Relaxed structures: Mo0.75W0.25Te2 on PtSeTe

In the stack, the two sheets are strained by up to about 3% to share a cell.

The stack (Mo12Pt13Se13Te45W4), relaxed in r2SCAN+rVV10:
87
Lattice="13.9962 0 0 6.9981 12.1211 0 0 0 24.1807" pbc="T T F"
Se 8.074 0.311 7.024
Se 4.306 1.246 7.024
Se 14.535 2.176 7.025
Se 10.765 3.106 7.024
Se 6.998 4.041 7.022
Se 3.231 4.974 7.024
Se 13.457 5.904 7.024
Se 9.689 6.836 7.023
Se 5.924 7.769 7.023
Se 16.15 8.702 7.023
Se 12.38 9.635 7.024
Se 8.613 10.566 7.024
Se 18.841 11.498 7.025
Pt 0 0 8.315
Pt 10.229 0.933 8.314
Pt 6.461 1.867 8.311
Pt 2.692 2.797 8.315
Pt 12.919 3.729 8.315
Pt 9.15 4.662 8.312
Pt 5.385 5.594 8.311
Pt 15.611 6.525 8.311
Pt 11.841 7.459 8.31
Pt 8.073 8.391 8.313
Pt 18.305 9.322 8.312
Pt 14.535 10.256 8.309
Pt 10.765 11.19 8.312
Te 2.154 0.625 9.703
Te 12.381 1.553 9.705
Te 8.616 2.489 9.703
Te 4.848 3.421 9.705
Te 15.07 4.35 9.703
Te 11.298 5.285 9.702
Te 7.535 6.216 9.707
Te 17.765 7.142 9.701
Te 13.993 8.079 9.693
Te 10.224 9.017 9.699
Te 6.461 9.942 9.704
Te 16.692 10.874 9.697
Te 12.923 11.816 9.695
Te 3.806 2.188 13.567
Te 7.304 2.188 13.568
Te 10.802 2.19 13.566
Te 14.309 2.189 13.565
Te 5.559 5.225 13.563
Te 9.058 5.218 13.561
Te 12.562 5.223 13.571
Te 16.06 5.226 13.567
Te 7.308 8.248 13.564
Te 10.814 8.244 13.574
Te 14.307 8.252 13.583
Te 17.808 8.256 13.572
Te 9.058 11.278 13.569
Te 12.554 11.276 13.577
Te 16.05 11.286 13.578
Te 19.553 11.283 13.565
Mo 0.307 0.168 15.381
Mo 3.81 0.168 15.385
Mo 7.302 0.169 15.388
Mo 10.81 0.17 15.384
Mo 2.059 3.204 15.381
W 5.556 3.201 15.381
Mo 9.056 3.203 15.381
W 12.557 3.199 15.381
Mo 3.808 6.231 15.383
Mo 7.312 6.229 15.38
Mo 10.805 6.226 15.384
Mo 14.311 6.228 15.387
Mo 5.561 9.266 15.382
W 9.059 9.259 15.383
Mo 12.557 9.262 15.39
W 16.057 9.263 15.389
Te 3.807 2.19 17.196
Te 7.31 2.19 17.196
Te 10.805 2.19 17.196
Te 14.309 2.189 17.195
Te 5.559 5.223 17.195
Te 9.057 5.22 17.197
Te 12.557 5.222 17.197
Te 16.057 5.22 17.199
Te 7.306 8.249 17.195
Te 10.809 8.248 17.198
Te 14.305 8.249 17.199
Te 17.809 8.25 17.197
Te 9.057 11.283 17.196
Te 12.556 11.281 17.201
Te 16.056 11.285 17.198
Te 19.555 11.282 17.198
